Relaxed structures from a DFT study of Cu on Pt's site in free-standing monolayer 1T-PtSe2

They can include metastable forms and reference structures, such as a clean host or a free molecule. Learned potentials proposed many of the starting structures, and made any amorphous part.

A slab (CuPt24Se50, charge -1, net moment 2 μB), relaxed in r2SCAN+rVV10:
75
Lattice="18.4222 0 0 -9.2111 15.9541 0 0 0 19" pbc="T T F"
Se 1.854 1.071 8.168
Se 5.523 1.066 8.174
Se 9.211 1.069 8.175
Se 12.9 1.066 8.176
Se 16.569 1.071 8.17
Se 0 4.247 8.177
Se 14.737 4.25 8.175
Se 3.685 4.25 8.173
Se 7.37 4.254 8.183
Se 11.053 4.255 8.184
Se -1.845 7.442 8.172
Se 1.845 7.442 8.172
Se 5.532 7.443 8.175
Se 9.211 7.445 8.185
Se 12.891 7.442 8.175
Se -3.69 10.636 8.173
Se 0 10.637 8.167
Se 3.69 10.636 8.174
Se 7.373 10.637 8.176
Se 11.049 10.638 8.176
Se -5.534 13.831 8.177
Se -1.844 13.831 8.173
Se 1.845 13.831 8.174
Se 5.534 13.831 8.179
Se 9.211 13.813 8.17
Cu 0 0 9.498
Pt 3.67 0 9.498
Pt 7.366 0 9.499
Pt 11.057 0 9.5
Pt 14.752 0 9.5
Pt -1.836 3.18 9.499
Pt 1.836 3.18 9.497
Pt 5.522 3.188 9.503
Pt 9.211 3.19 9.506
Pt 12.9 3.188 9.504
Pt -3.683 6.379 9.5
Pt 0 6.377 9.494
Pt 3.683 6.379 9.499
Pt 7.369 6.382 9.507
Pt 11.054 6.382 9.507
Pt -5.528 9.575 9.5
Pt -1.843 9.573 9.493
Pt 1.843 9.573 9.494
Pt 5.528 9.575 9.501
Pt 9.211 9.577 9.505
Pt -7.376 12.775 9.499
Pt -3.689 12.766 9.495
Pt 0 12.764 9.494
Pt 3.689 12.766 9.497
Pt 7.376 12.774 9.5
Se 0 2.14 10.825
Se 3.676 2.123 10.82
Se 7.366 2.123 10.826
Se 11.056 2.123 10.827
Se 14.746 2.123 10.821
Se -1.837 5.316 10.824
Se 1.837 5.316 10.823
Se 5.521 5.318 10.826
Se 9.211 5.317 10.833
Se 12.901 5.318 10.827
Se -3.679 8.512 10.824
Se 0 8.509 10.816
Se 3.68 8.511 10.825
Se 7.366 8.512 10.828
Se 11.057 8.513 10.827
Se -5.526 11.705 10.824
Se -1.842 11.7 10.816
Se 1.842 11.7 10.817
Se 5.527 11.705 10.825
Se 9.212 11.709 10.822
Se -7.358 14.885 10.827
Se -3.689 14.888 10.824
Se 0 14.885 10.825
Se 3.69 14.888 10.825
Se 7.359 14.884 10.828

A slab (CuPt24Se50, charge -1, net moment 2 μB), relaxed in HSE06:
75
Lattice="18.4601 0 0 -9.23 15.9869 0 0 0 19" pbc="T T F"
Se 1.869 1.08 8.188
Se 5.539 1.071 8.197
Se 9.23 1.073 8.199
Se 12.922 1.071 8.198
Se 16.59 1.08 8.189
Se 0 4.256 8.2
Se 3.697 4.261 8.197
Se 7.386 4.264 8.209
Se 11.074 4.264 8.209
Se 14.763 4.261 8.197
Se -1.85 7.456 8.192
Se 1.85 7.456 8.192
Se 5.545 7.457 8.199
Se 9.23 7.458 8.209
Se 12.916 7.457 8.199
Se -3.698 10.657 8.192
Se 0 10.658 8.184
Se 3.698 10.657 8.192
Se 7.389 10.654 8.198
Se 11.071 10.655 8.198
Se 9.23 13.828 8.189
Se -5.545 13.859 8.201
Se -1.848 13.861 8.192
Se 1.848 13.861 8.192
Se 5.545 13.859 8.201
Cu 0 0 9.5
Pt 3.683 0 9.5
Pt 7.382 0 9.5
Pt 11.078 0 9.5
Pt 14.777 0 9.5
Pt -1.842 3.19 9.5
Pt 1.842 3.19 9.499
Pt 5.535 3.196 9.506
Pt 9.23 3.197 9.511
Pt 12.925 3.196 9.506
Pt -3.691 6.393 9.5
Pt 0 6.392 9.493
Pt 3.691 6.393 9.5
Pt 7.384 6.395 9.511
Pt 11.077 6.395 9.511
Pt -5.539 9.594 9.5
Pt -1.846 9.592 9.489
Pt 1.846 9.592 9.489
Pt 5.539 9.594 9.5
Pt 9.23 9.596 9.507
Pt -7.388 12.797 9.5
Pt -3.695 12.791 9.494
Pt 0 12.79 9.489
Pt 3.695 12.791 9.494
Pt 7.388 12.797 9.5
Se 3.685 2.128 10.799
Se 7.382 2.126 10.808
Se 11.078 2.126 10.808
Se 14.775 2.128 10.799
Se 0 2.159 10.81
Se -1.841 5.333 10.802
Se 1.841 5.332 10.802
Se 5.532 5.33 10.808
Se 9.23 5.329 10.816
Se 12.928 5.33 10.808
Se -3.685 8.53 10.801
Se 0 8.529 10.791
Se 3.686 8.53 10.801
Se 7.38 8.531 10.808
Se 11.08 8.531 10.808
Se -5.533 11.726 10.803
Se -1.844 11.723 10.791
Se 1.844 11.723 10.791
Se 5.533 11.726 10.803
Se 9.23 11.731 10.8
Se -7.361 14.908 10.811
Se -3.691 14.916 10.802
Se 0 14.914 10.801
Se 3.692 14.916 10.803
Se 7.361 14.907 10.811

A slab (CuPt24Se50, charge -1), relaxed in HSE06:
75
Lattice="18.4601 0 0 -9.23 15.9869 0 0 0 19" pbc="T T F"
Se 16.348 1.22 7.931
Se 5.524 1.07 8.218
Se 9.226 1.077 8.191
Se 12.894 1.067 8.16
Se 3.691 4.243 8.214
Se 0.012 4.251 8.164
Se 7.37 4.265 8.219
Se 11.051 4.278 8.188
Se 14.753 4.287 8.16
Se -1.853 7.459 8.183
Se 1.855 7.453 8.179
Se 5.54 7.459 8.209
Se 9.221 7.471 8.219
Se 12.91 7.459 8.192
Se -3.695 10.664 8.216
Se 0.003 10.656 8.184
Se 3.703 10.654 8.179
Se 7.401 10.668 8.213
Se 11.065 10.668 8.217
Se -1.853 13.855 8.216
Se 1.844 13.862 8.183
Se 5.554 13.851 8.162
Se 1.811 0.979 8.306
Se -5.536 13.855 8.272
Se 9.288 13.931 8.306
Pt 14.765 0.019 9.422
Pt 16.596 3.191 9.423
Pt 11.074 0.003 9.487
Cu 18.457 0.002 9.499
Pt 1.831 3.171 9.5
Pt 5.528 3.192 9.529
Pt 9.223 3.2 9.506
Pt 12.913 3.202 9.459
Pt 0 6.384 9.471
Pt 3.687 6.385 9.5
Pt 7.378 6.398 9.519
Pt 11.07 6.399 9.506
Pt 14.765 6.395 9.488
Pt -5.535 9.592 9.512
Pt -1.84 9.587 9.494
Pt 1.852 9.589 9.48
Pt 5.543 9.601 9.499
Pt 9.23 9.603 9.529
Pt -3.683 12.784 9.54
Pt 0.007 12.787 9.493
Pt 3.702 12.795 9.47
Pt 7.399 12.815 9.499
Pt -1.844 15.984 9.512
Pt -7.365 12.796 9.576
Pt -5.534 15.968 9.577
Se -0.059 2.06 10.694
Se 14.768 2.132 10.726
Se 7.417 15.007 10.693
Se 3.676 2.135 10.836
Se 7.387 2.125 10.816
Se 11.083 2.132 10.783
Se -1.835 5.319 10.782
Se 1.829 5.318 10.785
Se 5.527 5.333 10.821
Se 9.227 5.331 10.816
Se 12.925 5.322 10.783
Se -3.68 8.528 10.808
Se 0.009 8.515 10.78
Se 3.69 8.527 10.79
Se 7.375 8.534 10.82
Se 11.083 8.527 10.816
Se -5.523 11.7 10.839
Se -1.82 11.709 10.812
Se 1.861 11.722 10.78
Se 5.539 11.744 10.785
Se 9.219 11.736 10.835
Se -3.663 14.92 10.839
Se 0.005 14.91 10.808
Se 3.706 14.917 10.781
Se -7.116 14.766 11.069

A slab (CuPt24Se50, charge -1), relaxed in HSE06:
75
Lattice="18.4601 0 0 -9.23 15.9869 0 0 0 19" pbc="T T F"
Se 5.528 1.072 8.211
Se 9.227 1.073 8.201
Se 12.916 1.073 8.189
Se 16.567 1.118 8.153
Se 0.004 4.257 8.212
Se 3.692 4.251 8.211
Se 7.378 4.26 8.217
Se 11.068 4.264 8.206
Se 14.761 4.267 8.192
Se -1.849 7.457 8.196
Se 1.85 7.454 8.195
Se 5.543 7.455 8.201
Se 9.227 7.454 8.207
Se 12.913 7.456 8.195
Se 7.388 10.649 8.189
Se 11.076 10.65 8.193
Se -3.697 10.657 8.196
Se 0.001 10.659 8.183
Se 3.699 10.655 8.184
Se 9.252 13.79 8.154
Se -5.541 13.862 8.212
Se -1.849 13.861 8.196
Se 1.847 13.863 8.184
Se 5.547 13.861 8.177
Se 1.815 1.047 8.262
Cu 0.001 -0.001 9.499
Pt 7.381 -0.001 9.505
Pt 11.08 0.001 9.495
Pt 14.779 0.006 9.475
Pt -1.845 3.196 9.5
Pt 1.835 3.191 9.525
Pt 5.531 3.193 9.522
Pt 9.227 3.196 9.513
Pt 12.923 3.197 9.499
Pt -3.693 6.396 9.5
Pt 0 6.394 9.5
Pt 3.689 6.392 9.505
Pt 7.381 6.393 9.513
Pt 11.074 6.394 9.509
Pt -5.537 9.591 9.5
Pt -1.844 9.593 9.492
Pt 1.849 9.594 9.487
Pt 5.541 9.595 9.496
Pt 9.23 9.593 9.5
Pt -7.385 12.791 9.5
Pt -3.693 12.79 9.501
Pt 0.003 12.791 9.488
Pt 3.699 12.794 9.479
Pt 7.395 12.796 9.475
Pt -5.549 15.981 9.525
Se 7.416 14.94 10.738
Se 3.683 2.126 10.823
Se 7.383 2.124 10.816
Se 11.08 2.126 10.805
Se 14.771 2.125 10.788
Se -0.022 2.197 10.846
Se -1.846 5.337 10.807
Se 1.842 5.338 10.811
Se 5.531 5.332 10.816
Se 9.229 5.328 10.817
Se 12.927 5.33 10.804
Se -3.683 8.531 10.805
Se 0.003 8.533 10.793
Se 3.688 8.532 10.799
Se 7.381 8.532 10.805
Se 11.079 8.53 10.805
Se -5.531 11.72 10.808
Se -1.838 11.723 10.794
Se 1.852 11.727 10.784
Se 5.538 11.736 10.789
Se 9.226 11.73 10.789
Se -7.337 14.87 10.847
Se -3.686 14.913 10.812
Se 0.003 14.914 10.8
Se 3.702 14.915 10.789

A slab (CuPt24Se50, charge -2, net moment 1 μB), relaxed in r2SCAN+rVV10:
75
Lattice="18.4222 0 0 -9.2111 15.9541 0 0 0 19" pbc="T T F"
Se 16.41 1.162 8.021
Se 12.881 1.072 8.15
Se 14.723 4.263 8.15
Se 1.852 1.028 8.215
Se 5.518 1.067 8.187
Se 9.208 1.082 8.164
Se 0.004 4.236 8.163
Se 3.686 4.239 8.183
Se 7.36 4.256 8.195
Se 11.036 4.265 8.175
Se -1.851 7.441 8.165
Se 1.851 7.436 8.164
Se 5.535 7.441 8.177
Se 12.878 7.439 8.165
Se 9.205 7.452 8.195
Se -3.69 10.636 8.186
Se 0.003 10.635 8.158
Se 3.696 10.633 8.164
Se 7.383 10.642 8.183
Se 11.046 10.642 8.187
Se -5.529 13.828 8.218
Se -1.845 13.832 8.186
Se 1.842 13.836 8.165
Se 5.545 13.833 8.163
Se 9.246 13.837 8.215
Cu -0.001 0.001 9.497
Pt 11.048 0.002 9.491
Pt 14.741 0.012 9.46
Pt 1.827 3.165 9.5
Pt 5.517 3.184 9.52
Pt 9.206 3.193 9.509
Pt 12.892 3.193 9.48
Pt 16.571 3.182 9.46
Pt -0.001 6.37 9.48
Pt 3.682 6.377 9.5
Pt 7.365 6.384 9.517
Pt 11.049 6.385 9.509
Pt 14.733 6.385 9.491
Pt -5.522 9.569 9.509
Pt -1.838 9.569 9.491
Pt 1.847 9.57 9.483
Pt 5.53 9.577 9.5
Pt 9.212 9.584 9.52
Pt -7.36 12.772 9.539
Pt -3.681 12.762 9.52
Pt 0.006 12.761 9.491
Pt 3.694 12.77 9.48
Pt 7.384 12.789 9.5
Pt -5.53 15.942 9.539
Pt -1.837 15.952 9.509
Se -0.035 2.116 10.782
Se 3.667 2.122 10.836
Se 7.37 2.118 10.835
Se 11.056 2.122 10.814
Se 14.74 2.126 10.781
Se -1.835 5.312 10.813
Se 1.828 5.311 10.816
Se 5.515 5.321 10.836
Se 9.209 5.32 10.842
Se 12.902 5.318 10.814
Se -3.667 8.515 10.836
Se 0.006 8.502 10.805
Se 3.676 8.514 10.823
Se 7.361 8.518 10.836
Se 11.062 8.513 10.835
Se -1.825 11.69 10.825
Se 1.851 11.698 10.805
Se 5.525 11.716 10.816
Se 9.207 11.718 10.836
Se 0.004 14.872 10.836
Se 3.693 14.887 10.812
Se 7.361 14.926 10.783
Se -5.512 11.691 10.85
Se -3.67 14.883 10.85
Se -7.198 14.792 10.979

A slab (CuPt24Se50, charge -2, net moment 1 μB), relaxed in HSE06:
75
Lattice="18.4601 0 0 -9.23 15.9869 0 0 0 19" pbc="T T F"
Se 16.399 1.19 8.01
Se 1.878 1.034 8.236
Se 5.538 1.073 8.211
Se 9.225 1.086 8.19
Se 12.893 1.078 8.166
Se 0.005 4.245 8.182
Se 3.7 4.25 8.206
Se 7.376 4.267 8.223
Se 11.052 4.277 8.199
Se 14.743 4.283 8.166
Se 1.857 7.45 8.179
Se -1.856 7.456 8.18
Se 5.548 7.455 8.203
Se 9.223 7.466 8.223
Se 12.902 7.455 8.19
Se -3.699 10.659 8.205
Se 0.003 10.656 8.172
Se 3.707 10.654 8.179
Se 7.399 10.657 8.207
Se 11.07 10.654 8.211
Se 9.273 13.844 8.236
Se -1.85 13.861 8.205
Se 1.845 13.866 8.18
Se 5.556 13.86 8.182
Se -5.537 13.855 8.251
Pt 16.596 3.199 9.45
Cu -0.002 0.002 9.497
Pt 11.07 0.003 9.489
Pt 14.758 0.015 9.45
Pt 1.832 3.173 9.499
Pt 5.529 3.192 9.525
Pt 9.223 3.2 9.514
Pt 12.915 3.202 9.476
Pt 0 6.384 9.474
Pt 3.689 6.389 9.499
Pt 7.379 6.398 9.524
Pt 11.07 6.399 9.514
Pt 14.763 6.398 9.489
Pt -5.533 9.589 9.509
Pt -1.84 9.588 9.485
Pt 1.851 9.589 9.475
Pt 5.541 9.598 9.499
Pt 9.23 9.603 9.525
Pt -7.365 12.788 9.549
Pt -3.684 12.785 9.523
Pt 0.007 12.787 9.485
Pt 3.701 12.795 9.474
Pt 7.398 12.813 9.499
Pt -5.527 15.971 9.549
Pt -1.84 15.984 9.509
Se 14.767 2.132 10.748
Se -0.043 2.142 10.762
Se 3.674 2.127 10.816
Se 7.385 2.121 10.818
Se 11.08 2.126 10.794
Se -1.839 5.333 10.788
Se 1.831 5.329 10.792
Se 5.524 5.333 10.82
Se 9.227 5.331 10.827
Se 12.929 5.328 10.794
Se -3.672 8.532 10.809
Se 0.008 8.521 10.776
Se 3.682 8.532 10.796
Se 7.373 8.537 10.82
Se 11.086 8.531 10.819
Se -5.513 11.704 10.833
Se -1.822 11.71 10.799
Se 1.854 11.72 10.776
Se 5.53 11.737 10.792
Se 9.225 11.742 10.816
Se -3.663 14.909 10.833
Se 0.005 14.901 10.809
Se 3.692 14.913 10.788
Se 7.353 14.952 10.762
Se -7.167 14.796 10.99

A slab (CuPt24Se50, charge +1, net moment 2 μB), relaxed in HSE06:
75
Lattice="18.4601 0 0 -9.23 15.9869 0 0 0 19" pbc="T T F"
Se 16.412 1.183 7.984
Se 12.893 1.07 8.142
Se 14.75 4.286 8.142
Se 5.498 1.051 8.232
Se 9.217 1.058 8.195
Se 3.683 4.246 8.208
Se 0.016 4.26 8.153
Se 7.365 4.258 8.2
Se 11.055 4.276 8.167
Se -1.844 7.468 8.189
Se 1.848 7.462 8.193
Se 5.532 7.464 8.201
Se 9.225 7.48 8.2
Se 12.922 7.476 8.195
Se -3.689 10.67 8.223
Se -0.001 10.658 8.207
Se 3.692 10.656 8.193
Se 7.395 10.675 8.208
Se 11.069 10.7 8.232
Se -1.855 13.847 8.223
Se 5.549 13.843 8.153
Se 1.841 13.85 8.188
Se 1.801 0.996 8.284
Se -5.529 13.85 8.257
Se 9.269 13.93 8.285
Pt 14.77 0.024 9.411
Pt 12.91 3.204 9.447
Pt 16.595 3.183 9.411
Pt 7.38 0 9.514
Pt 11.079 0 9.483
Pt 1.835 3.179 9.498
Pt 5.529 3.195 9.518
Pt 9.224 3.199 9.487
Pt -3.69 6.392 9.483
Pt 0.002 6.386 9.479
Pt 3.688 6.389 9.499
Pt 7.38 6.397 9.498
Pt 11.072 6.4 9.487
Pt -5.54 9.595 9.514
Pt -1.842 9.587 9.51
Pt 1.85 9.59 9.5
Pt 5.541 9.599 9.499
Pt 9.228 9.601 9.518
Pt 0.006 12.788 9.51
Pt 3.701 12.793 9.479
Pt 7.395 12.808 9.498
Cu -9.226 15.985 9.497
Pt -7.365 12.804 9.586
Pt -3.68 12.783 9.551
Pt -5.541 15.963 9.586
Se -0.038 2.053 10.708
Se 14.758 2.137 10.74
Se 7.433 14.994 10.708
Se 3.681 2.145 10.844
Se 7.389 2.137 10.809
Se 11.085 2.141 10.774
Se -1.839 5.287 10.765
Se 1.834 5.311 10.789
Se 5.538 5.331 10.805
Se 9.231 5.329 10.79
Se 12.919 5.317 10.774
Se -3.693 8.511 10.802
Se 0.005 8.507 10.798
Se 3.698 8.523 10.797
Se 7.382 8.526 10.805
Se 11.074 8.52 10.809
Se -1.825 11.712 10.831
Se 1.865 11.729 10.798
Se 5.547 11.743 10.789
Se 9.213 11.727 10.844
Se 0.013 14.93 10.802
Se 3.732 14.936 10.765
Se -5.521 11.7 10.855
Se -3.663 14.918 10.855
Se -7.177 14.802 11.016

A slab (CuPt24Se50, net moment 1 μB), relaxed in HSE06:
75
Lattice="18.4601 0 0 -9.23 15.9869 0 0 0 19" pbc="T T F"
Se 16.534 1.113 8.097
Se 5.522 1.064 8.216
Se 9.225 1.066 8.2
Se 12.914 1.064 8.18
Se 0.009 4.261 8.177
Se 3.689 4.251 8.208
Se 7.376 4.262 8.208
Se 11.067 4.268 8.193
Se 14.765 4.271 8.18
Se -1.847 7.462 8.193
Se 1.849 7.459 8.193
Se 5.536 7.461 8.206
Se 9.227 7.468 8.208
Se 12.919 7.465 8.2
Se -3.693 10.663 8.211
Se 0.001 10.658 8.198
Se 3.695 10.656 8.193
Se 7.393 10.666 8.209
Se 11.07 10.672 8.216
Se 5.545 13.848 8.177
Se -5.539 13.856 8.235
Se -1.851 13.854 8.211
Se 1.845 13.856 8.193
Se 1.812 1.017 8.268
Se 9.255 13.908 8.268
Cu -0.002 0.001 9.499
Pt 7.382 -0.001 9.511
Pt 11.079 0.001 9.494
Pt 14.776 0.007 9.462
Pt 1.839 3.186 9.502
Pt 5.534 3.195 9.517
Pt 9.227 3.198 9.503
Pt 12.92 3.199 9.481
Pt 16.612 3.187 9.463
Pt -3.692 6.392 9.494
Pt 0.001 6.39 9.488
Pt 3.689 6.389 9.502
Pt 7.382 6.396 9.508
Pt 11.074 6.397 9.503
Pt -5.538 9.595 9.511
Pt -1.844 9.59 9.502
Pt 1.849 9.591 9.496
Pt 5.541 9.597 9.503
Pt 9.23 9.596 9.517
Pt -7.382 12.8 9.543
Pt -3.689 12.788 9.524
Pt 0.003 12.789 9.502
Pt 3.696 12.791 9.488
Pt 7.391 12.8 9.503
Pt -5.546 15.98 9.543
Se -0.026 2.078 10.736
Se 7.419 14.97 10.735
Se 3.685 2.138 10.828
Se 7.386 2.131 10.812
Se 11.081 2.133 10.793
Se 14.77 2.131 10.769
Se -1.839 5.316 10.789
Se 1.837 5.32 10.796
Se 5.535 5.331 10.812
Se 9.23 5.329 10.806
Se 12.924 5.324 10.793
Se -3.689 8.522 10.805
Se 0.003 8.519 10.797
Se 3.694 8.525 10.799
Se 7.381 8.528 10.812
Se 11.077 8.525 10.812
Se -5.535 11.716 10.826
Se -1.836 11.718 10.812
Se 1.854 11.725 10.797
Se 5.541 11.736 10.797
Se 9.221 11.726 10.828
Se -3.683 14.922 10.826
Se 0.005 14.921 10.805
Se 3.707 14.922 10.789
Se -7.307 14.877 10.903

A slab (CuPt24Se50, charge -2, net moment 1 μB), relaxed in HSE06:
75
Lattice="18.4601 0 0 -9.23 15.9869 0 0 0 19" pbc="T T F"
Se 9.231 13.603 8.008
Se 1.828 1.104 8.243
Se 5.53 1.079 8.208
Se 9.231 1.077 8.205
Se 12.93 1.079 8.209
Se 16.625 1.111 8.237
Se 3.698 4.258 8.213
Se 7.383 4.254 8.225
Se 11.077 4.254 8.225
Se 14.762 4.259 8.213
Se 5.552 7.447 8.192
Se 9.23 7.432 8.202
Se 12.907 7.446 8.191
Se -1.849 7.455 8.206
Se 1.849 7.455 8.206
Se 7.38 10.626 8.169
Se 11.08 10.625 8.168
Se -3.701 10.652 8.182
Se 0 10.662 8.173
Se 3.702 10.652 8.182
Se -5.551 13.868 8.184
Se -1.85 13.87 8.18
Se 1.85 13.87 8.181
Se 5.552 13.87 8.184
Se -0.001 4.264 8.253
Cu 0 0.004 9.506
Pt 3.663 -0.001 9.501
Pt 7.377 0 9.501
Pt 11.083 0 9.501
Pt 14.797 0.001 9.501
Pt 5.528 3.192 9.527
Pt 9.23 3.191 9.526
Pt 12.932 3.192 9.527
Pt -3.693 6.401 9.511
Pt 0 6.404 9.523
Pt 3.692 6.4 9.51
Pt 7.383 6.387 9.516
Pt 11.077 6.387 9.516
Pt -1.847 9.6 9.486
Pt 1.847 9.6 9.486
Pt 5.538 9.586 9.492
Pt 9.23 9.583 9.479
Pt 12.923 9.586 9.491
Pt -3.702 12.795 9.475
Pt 0 12.796 9.476
Pt 3.702 12.795 9.475
Pt 7.394 12.774 9.451
Pt 11.068 12.772 9.451
Pt -1.838 3.214 9.552
Pt 1.836 3.213 9.551
Se 9.231 11.723 10.749
Se 3.678 2.117 10.818
Se 7.38 2.117 10.821
Se 11.08 2.117 10.822
Se 14.781 2.119 10.819
Se 5.528 5.335 10.82
Se 9.23 5.325 10.829
Se 12.931 5.335 10.82
Se -1.85 5.362 10.835
Se 1.85 5.361 10.834
Se -3.677 8.541 10.811
Se 3.677 8.54 10.81
Se 7.381 8.532 10.796
Se 11.079 8.532 10.796
Se 0 8.555 10.8
Se -5.531 11.728 10.789
Se -1.846 11.733 10.777
Se 1.847 11.733 10.777
Se 5.532 11.729 10.79
Se -7.394 14.875 10.766
Se -3.7 14.908 10.793
Se 0 14.91 10.797
Se 3.7 14.908 10.794
Se 7.403 14.882 10.759
Se -0.001 2.38 10.992

A slab (CuPt24Se50, charge +1), relaxed in rev-vdW-DF2:
75
Lattice="18.5935 0 0 -9.2967 16.1024 0 0 0 19" pbc="T T F"
Se 1.823 1.053 8.21
Se 5.566 1.07 8.178
Se 9.297 1.067 8.177
Se 13.028 1.07 8.177
Se 16.771 1.054 8.21
Se 0 4.297 8.162
Se 3.71 4.285 8.177
Se 7.433 4.291 8.172
Se 11.16 4.292 8.172
Se 14.883 4.285 8.177
Se -1.857 7.516 8.177
Se 1.857 7.516 8.177
Se 5.572 7.517 8.177
Se 9.297 7.52 8.172
Se 13.021 7.518 8.177
Se -3.717 10.737 8.177
Se 0 10.735 8.179
Se 3.717 10.737 8.178
Se 7.441 10.747 8.178
Se 11.153 10.748 8.178
Se -5.576 13.954 8.163
Se -1.86 13.953 8.177
Se 1.86 13.953 8.177
Se 5.575 13.954 8.163
Se 9.296 13.998 8.212
Cu 0 0.001 9.499
Pt 3.708 0.001 9.5
Pt 7.432 0 9.499
Pt 11.162 0 9.499
Pt 14.886 0 9.499
Pt -1.854 3.212 9.499
Pt 1.854 3.211 9.499
Pt 5.576 3.219 9.501
Pt 9.297 3.22 9.497
Pt 13.018 3.219 9.501
Pt -3.716 6.437 9.499
Pt 0 6.44 9.497
Pt 3.716 6.436 9.499
Pt 7.437 6.441 9.497
Pt 11.156 6.441 9.496
Pt -5.581 9.666 9.499
Pt -1.86 9.662 9.502
Pt 1.859 9.661 9.502
Pt 5.581 9.666 9.5
Pt 9.297 9.664 9.502
Pt -7.443 12.892 9.5
Pt -3.72 12.883 9.498
Pt 0 12.882 9.502
Pt 3.72 12.883 9.498
Pt 7.442 12.891 9.5
Se -0.001 2.104 10.786
Se 3.72 2.149 10.837
Se 7.437 2.149 10.821
Se 11.157 2.149 10.821
Se 14.873 2.148 10.837
Se -1.856 5.356 10.821
Se 1.855 5.356 10.821
Se 5.58 5.366 10.821
Se 9.297 5.367 10.819
Se 13.014 5.366 10.821
Se -3.724 8.585 10.821
Se 0 8.583 10.827
Se 3.724 8.585 10.821
Se 7.44 8.587 10.821
Se 11.154 8.587 10.821
Se -5.586 11.817 10.822
Se -1.863 11.811 10.828
Se 1.863 11.811 10.828
Se 5.587 11.817 10.821
Se 9.296 11.806 10.838
Se -3.73 15.032 10.822
Se 0 15.035 10.821
Se 3.731 15.032 10.821
Se -7.475 15.052 10.787
Se 7.475 15.051 10.787

A slab (CuPt24Se50, net moment 1 μB), relaxed in rev-vdW-DF2:
75
Lattice="18.5935 0 0 -9.2967 16.1024 0 0 0 19" pbc="T T F"
Se 16.668 1.112 8.09
Se 1.822 1.024 8.239
Se 5.563 1.072 8.187
Se 9.293 1.074 8.175
Se 13.012 1.072 8.16
Se 0.007 4.29 8.156
Se 3.714 4.281 8.183
Se 7.43 4.293 8.183
Se 11.15 4.298 8.171
Se 14.874 4.298 8.16
Se -1.861 7.514 8.169
Se 1.862 7.512 8.168
Se 5.576 7.515 8.181
Se 9.294 7.522 8.183
Se 13.013 7.517 8.175
Se -3.72 10.739 8.183
Se 0.001 10.735 8.172
Se 3.722 10.734 8.168
Se 7.447 10.746 8.183
Se 11.15 10.749 8.187
Se -5.58 13.956 8.2
Se -1.863 13.955 8.183
Se 1.859 13.957 8.169
Se 5.585 13.952 8.155
Se 9.322 14.012 8.239
Cu 0 0 9.5
Pt 7.435 -0.001 9.507
Pt 11.159 0.001 9.494
Pt 14.887 0.006 9.469
Pt 1.851 3.207 9.5
Pt 5.573 3.218 9.513
Pt 9.294 3.221 9.502
Pt 13.014 3.221 9.485
Pt 16.735 3.207 9.47
Pt -3.718 6.438 9.494
Pt 0 6.436 9.488
Pt 3.715 6.435 9.5
Pt 7.435 6.442 9.506
Pt 11.155 6.443 9.502
Pt -5.578 9.664 9.507
Pt -1.858 9.66 9.499
Pt 1.862 9.66 9.494
Pt 5.582 9.668 9.5
Pt 9.297 9.666 9.513
Pt -7.439 12.895 9.531
Pt -3.717 12.881 9.515
Pt 0.002 12.882 9.499
Pt 3.723 12.885 9.487
Pt 7.445 12.895 9.5
Pt -5.59 16.097 9.531
Se -0.025 2.09 10.761
Se 7.438 2.146 10.831
Se 11.16 2.147 10.818
Se 14.876 2.146 10.8
Se 3.712 2.151 10.845
Se -1.853 5.354 10.814
Se 1.85 5.357 10.817
Se 5.575 5.368 10.832
Se 9.296 5.368 10.828
Se 13.017 5.364 10.818
Se -3.716 8.585 10.826
Se 0.003 8.581 10.817
Se 3.721 8.587 10.819
Se 7.435 8.59 10.832
Se 11.158 8.588 10.831
Se -5.577 11.804 10.84
Se -1.853 11.805 10.83
Se 1.867 11.81 10.817
Se 5.583 11.822 10.817
Se 9.29 11.813 10.845
Se -3.715 15.03 10.84
Se 0.004 15.028 10.826
Se 3.734 15.03 10.813
Se 7.475 15.079 10.761
Se -7.372 14.991 10.91

A slab (CuPt24Se50, charge -1, net moment 2 μB), relaxed in rev-vdW-DF2:
75
Lattice="18.5935 0 0 -9.2967 16.1024 0 0 0 19" pbc="T T F"
Se 1.871 1.081 8.167
Se 5.575 1.076 8.172
Se 9.297 1.079 8.174
Se 13.02 1.076 8.174
Se 16.723 1.081 8.168
Se 0 4.286 8.175
Se 3.719 4.29 8.172
Se 7.438 4.294 8.182
Se 11.156 4.294 8.182
Se 14.874 4.29 8.173
Se -1.863 7.511 8.171
Se 1.862 7.511 8.171
Se 5.583 7.512 8.174
Se 9.297 7.514 8.183
Se 13.011 7.512 8.174
Se -3.724 10.735 8.171
Se 0 10.736 8.166
Se 3.724 10.735 8.173
Se 7.442 10.736 8.175
Se 11.151 10.737 8.174
Se 9.297 13.941 8.168
Se -5.586 13.959 8.176
Se -1.862 13.96 8.171
Se 1.862 13.96 8.173
Se 5.585 13.959 8.177
Cu 0 0 9.498
Pt 3.704 0.001 9.498
Pt 7.434 0 9.499
Pt 11.159 0 9.501
Pt 14.889 0 9.5
Pt -1.853 3.21 9.499
Pt 1.853 3.209 9.497
Pt 5.573 3.218 9.503
Pt 9.297 3.219 9.506
Pt 13.02 3.218 9.504
Pt -3.717 6.439 9.5
Pt 0 6.437 9.494
Pt 3.717 6.439 9.499
Pt 7.437 6.441 9.507
Pt 11.157 6.441 9.507
Pt -5.579 9.664 9.5
Pt -1.86 9.662 9.493
Pt 1.86 9.662 9.494
Pt 5.579 9.664 9.501
Pt 9.297 9.666 9.505
Pt -7.444 12.893 9.5
Pt -3.723 12.885 9.495
Pt 0 12.883 9.494
Pt 3.723 12.884 9.497
Pt 7.444 12.893 9.5
Se 3.71 2.142 10.821
Se 7.435 2.142 10.827
Se 11.158 2.142 10.828
Se 14.883 2.142 10.823
Se 0 2.16 10.827
Se -1.855 5.366 10.825
Se 1.854 5.366 10.824
Se 5.573 5.367 10.827
Se 9.297 5.367 10.834
Se 13.021 5.368 10.828
Se -3.714 8.591 10.826
Se 0 8.588 10.817
Se 3.714 8.59 10.826
Se 7.434 8.591 10.829
Se 11.159 8.592 10.829
Se -5.578 11.814 10.826
Se -1.86 11.809 10.818
Se 1.859 11.809 10.819
Se 5.579 11.814 10.827
Se 9.297 11.818 10.824
Se -7.427 15.023 10.828
Se -3.724 15.027 10.825
Se 0 15.024 10.826
Se 3.724 15.027 10.827
Se 7.427 15.022 10.829
